Relaxed structures: I-42m Ag2BaGeS4(100) on P63mc PbI2(0001) [4H polytype]

2 cells of Ag2BaGeS4(100) on 6 of PbI2(0001), with [001] along [1-100]; the film is strained by +0.6% and −1.1% in the plane and +0.3% along its normal. The learned potential PET-MAD placed the film on the substrate, for up to three pairs of terminations. DFT then relaxed up to 6 Å on each side of the interface, with the rest of the substrate held and the rest of the film rigid, and the same atoms of each slab alone.

The interface (28 Ag, 14 Ba, 14 Ge, 48 I, 24 Pb and 56 S atoms), relaxed in r2SCAN+rVV10:
184
Lattice="0 7.915 0 -13.7091 0 0 0 0 64.8" pbc="T T F"
I -9.142 2.634 6.838
I -4.572 2.634 6.838
I -0.002 2.634 6.838
I -11.427 6.591 6.838
I -6.857 6.591 6.838
I -2.287 6.591 6.838
Pb -11.425 1.314 8.723
Pb -6.855 1.314 8.723
Pb -2.286 1.314 8.723
Pb -9.14 5.271 8.723
Pb -4.57 5.271 8.723
Pb -0.001 5.271 8.723
I -11.428 3.953 10.6
I -6.858 3.953 10.6
I -2.289 3.953 10.6
I -9.143 7.91 10.6
I -4.574 7.91 10.6
I -0.004 7.91 10.6
I -11.424 1.319 13.929
I -6.855 1.319 13.929
I -2.285 1.319 13.929
I -9.139 5.277 13.929
I -4.57 5.277 13.929
I 0 5.277 13.929
Pb -9.139 2.638 15.811
Pb -4.57 2.638 15.811
Pb 0 2.638 15.811
Pb -11.424 6.596 15.811
Pb -6.855 6.596 15.811
Pb -2.285 6.596 15.811
I -9.139 0 17.692
I -4.57 0 17.692
I 0 0 17.692
I -11.424 3.957 17.692
I -6.855 3.957 17.692
I -2.285 3.957 17.692
I -9.139 2.638 20.99
I -4.57 2.638 20.99
I 0 2.638 20.99
I -11.424 6.596 20.99
I -6.855 6.596 20.99
I -2.285 6.596 20.99
Pb -11.424 1.319 22.872
Pb -6.855 1.319 22.872
Pb -2.285 1.319 22.872
Pb -9.139 5.277 22.872
Pb -4.57 5.277 22.872
Pb 0 5.277 22.872
I -9.139 0 24.753
I -4.57 0 24.753
I 0 0 24.753
I -11.424 3.957 24.753
I -6.855 3.957 24.753
I -2.285 3.957 24.753
I -4.614 5.293 27.928
I -6.912 1.393 28.037
I -2.229 1.347 28.085
I -13.624 5.146 28.131
I -9.197 5.242 28.071
I -11.438 1.275 28.21
Pb -2.307 6.541 29.839
Pb -6.858 6.626 29.843
Pb -4.579 2.685 29.874
Pb -9.124 2.632 30.017
Pb -0.027 2.569 30.102
Pb -11.406 6.536 30.057
I -4.562 0.065 31.606
I -9.038 0.002 31.807
I -0.11 7.717 31.78
I -2.36 3.958 31.909
I -6.807 4.051 31.866
I -11.414 3.874 32.01
S -6.525 1.352 34.683
S -10.952 6.716 34.713
S -13.438 1.541 34.82
S -3.988 6.555 34.787
Ge -5.294 0.009 35.935
Ge -12.158 0.154 35.97
Ba -5.305 3.975 36.05
Ag -8.553 1.493 36.064
Ag -1.794 1.51 36.133
Ba -12.133 4.103 36.078
Ag -8.893 6.588 36.05
Ag -1.945 6.571 36.132
S -10.74 1.39 37.227
S -6.699 6.677 37.198
S -3.967 1.29 37.259
S -13.493 6.791 37.281
S -7.402 2.792 38.216
S -0.545 2.81 38.221
S -10.031 5.288 38.22
S -3.19 5.262 38.217
Ba -8.716 0.08 39.531
Ag -12.133 2.426 39.483
Ag -5.28 2.401 39.494
Ge -8.718 4.037 39.498
Ge -1.865 4.039 39.503
Ag -5.307 5.636 39.478
Ag -12.148 5.668 39.501
Ba -1.871 0.082 39.552
S -10.019 2.796 40.803
S -3.164 2.796 40.803
S -7.416 5.284 40.798
S -0.562 5.284 40.798
S -13.445 1.32 41.621
S -6.591 1.32 41.621
S -10.844 6.75 41.627
S -3.989 6.75 41.627
Ge -12.145 0.08 42.921
Ge -5.29 0.08 42.921
Ag -8.713 2.059 42.92
Ag -1.858 2.059 42.92
Ba -12.147 4.037 42.919
Ba -5.293 4.037 42.919
Ag -8.718 6.015 42.92
Ag -1.863 6.015 42.92
S -10.844 1.326 44.213
S -3.989 1.326 44.213
S -13.446 6.753 44.218
S -6.591 6.753 44.218
S -7.416 2.793 45.042
S -0.562 2.793 45.042
S -10.018 5.278 45.036
S -3.163 5.278 45.036
Ba -8.72 0.079 46.334
Ba -1.865 0.079 46.334
Ag -12.145 2.058 46.335
Ag -5.29 2.058 46.335
Ge -8.718 4.037 46.336
Ge -1.863 4.037 46.336
Ag -12.14 6.016 46.335
Ag -5.285 6.016 46.335
S -10.019 2.796 47.633
S -3.164 2.796 47.633
S -7.416 5.284 47.628
S -0.562 5.284 47.628
S -13.445 1.32 48.451
S -6.591 1.32 48.451
S -10.844 6.75 48.457
S -3.989 6.75 48.457
Ba -12.147 4.037 49.749
Ba -5.293 4.037 49.749
Ge -12.145 0.08 49.751
Ge -5.29 0.08 49.751
Ag -8.713 2.059 49.75
Ag -1.858 2.059 49.75
Ag -8.718 6.015 49.75
Ag -1.863 6.015 49.75
S -10.844 1.326 51.043
S -3.989 1.326 51.043
S -13.446 6.753 51.048
S -6.591 6.753 51.048
S -7.416 2.793 51.872
S -0.562 2.793 51.872
S -10.018 5.278 51.866
S -3.163 5.278 51.866
Ba -8.719 0.082 53.138
Ba -1.864 0.082 53.138
Ag -12.166 2.395 53.196
Ag -5.311 2.395 53.196
Ge -8.718 4.037 53.173
Ge -1.863 4.037 53.173
Ag -12.117 5.674 53.198
Ag -5.262 5.674 53.198
S -7.401 5.282 54.448
S -0.547 5.282 54.448
S -10.034 2.797 54.453
S -3.18 2.797 54.453
S -13.517 1.322 55.437
S -6.662 1.322 55.437
S -10.777 6.753 55.433
S -3.922 6.753 55.433
Ag -8.849 1.488 56.591
Ag -1.994 1.488 56.591
Ba -12.146 4.036 56.553
Ba -5.291 4.036 56.553
Ag -8.581 6.571 56.579
Ag -1.727 6.571 56.579
Ge -12.146 0.078 56.753
Ge -5.292 0.078 56.753
S -10.889 1.445 57.953
S -4.034 1.445 57.953
S -13.403 6.627 57.958
S -6.548 6.627 57.958

The strained slab of I-42m Ag2BaGeS4(100) alone (28 Ag, 14 Ba, 14 Ge and 56 S atoms), relaxed in r2SCAN+rVV10:
112
Lattice="0 7.915 0 -13.7091 0 0 0 0 38.4" pbc="T T F"
S -13.399 1.446 7.574
S -6.545 1.448 7.575
S -10.895 6.631 7.575
S -4.042 6.632 7.576
Ge -12.148 0.08 8.774
Ge -5.294 0.082 8.774
Ag -8.567 1.494 8.976
Ag -1.712 1.491 8.975
Ba -12.144 4.036 8.976
Ba -5.291 4.038 8.98
Ag -8.871 6.583 8.973
Ag -2.017 6.58 8.973
S -10.774 1.322 10.095
S -3.918 1.321 10.096
S -13.52 6.75 10.092
S -6.666 6.753 10.095
S -7.398 2.796 11.092
S -0.545 2.798 11.09
S -10.035 5.276 11.089
S -3.182 5.278 11.091
Ag -5.263 2.328 12.335
Ag -12.121 2.355 12.339
Ag -12.164 5.715 12.338
Ag -5.313 5.741 12.336
Ba -8.721 0.08 12.402
Ba -1.862 0.08 12.401
Ge -8.716 4.037 12.367
Ge -1.864 4.038 12.367
S -10.017 2.795 13.665
S -3.163 2.795 13.665
S -7.415 5.283 13.659
S -0.56 5.283 13.659
S -13.444 1.32 14.482
S -6.589 1.32 14.482
S -10.842 6.75 14.489
S -3.987 6.75 14.489
Ge -12.143 0.079 15.783
Ge -5.289 0.079 15.783
Ag -8.711 2.058 15.782
Ag -1.856 2.058 15.782
Ba -12.146 4.036 15.781
Ba -5.291 4.036 15.781
Ag -8.716 6.015 15.782
Ag -1.862 6.015 15.782
S -10.842 1.326 17.075
S -3.987 1.326 17.075
S -13.444 6.753 17.08
S -6.59 6.753 17.08
S -7.415 2.792 17.904
S -0.56 2.792 17.904
S -10.017 5.277 17.898
S -3.162 5.277 17.898
Ba -8.719 0.079 19.196
Ba -1.864 0.079 19.196
Ag -12.143 2.057 19.197
Ag -5.289 2.057 19.197
Ge -8.716 4.037 19.198
Ge -1.862 4.037 19.198
Ag -12.138 6.016 19.197
Ag -5.284 6.016 19.197
S -10.017 2.795 20.495
S -3.163 2.795 20.495
S -7.415 5.283 20.489
S -0.56 5.283 20.489
S -13.444 1.32 21.312
S -6.589 1.32 21.312
S -10.842 6.75 21.319
S -3.987 6.75 21.319
Ge -12.143 0.079 22.613
Ge -5.289 0.079 22.613
Ag -8.711 2.058 22.612
Ag -1.856 2.058 22.612
Ba -12.146 4.036 22.611
Ba -5.291 4.036 22.611
Ag -8.716 6.015 22.612
Ag -1.862 6.015 22.612
S -10.842 1.326 23.904
S -3.987 1.326 23.904
S -13.444 6.753 23.91
S -6.59 6.753 23.91
S -7.415 2.792 24.734
S -0.56 2.792 24.734
S -10.017 5.277 24.727
S -3.162 5.277 24.727
Ba -8.718 0.081 26
Ba -1.863 0.081 26
Ge -8.717 4.037 26.035
Ge -1.862 4.037 26.035
Ag -12.164 2.394 26.058
Ag -5.31 2.394 26.058
Ag -12.115 5.674 26.06
Ag -5.261 5.674 26.06
S -10.033 2.796 27.315
S -3.178 2.796 27.315
S -7.4 5.282 27.309
S -0.545 5.282 27.309
S -13.515 1.322 28.299
S -6.66 1.322 28.299
S -10.775 6.753 28.295
S -3.921 6.753 28.295
Ba -12.144 4.035 29.414
Ba -5.29 4.035 29.414
Ag -8.58 6.571 29.441
Ag -1.725 6.571 29.441
Ag -8.847 1.487 29.453
Ag -1.993 1.487 29.453
Ge -12.145 0.077 29.615
Ge -5.29 0.077 29.615
S -10.887 1.444 30.815
S -4.033 1.444 30.815
S -13.401 6.626 30.82
S -6.547 6.626 30.82
